Relaxed crystal structures

Ti3AuN (Cmcm), relaxed in r2SCAN:
{"group": "Cmcm", "cell": {"a": 3.084, "b": 10.938, "c": 8.362}, "sites": [["Ti", "4c", 0, 0.0377, 0.25], ["Ti", "8f", 0, 0.3785, 0.0444], ["Au", "4c", 0, 0.7476, 0.25], ["N", "4a", 0, 0, 0]]}
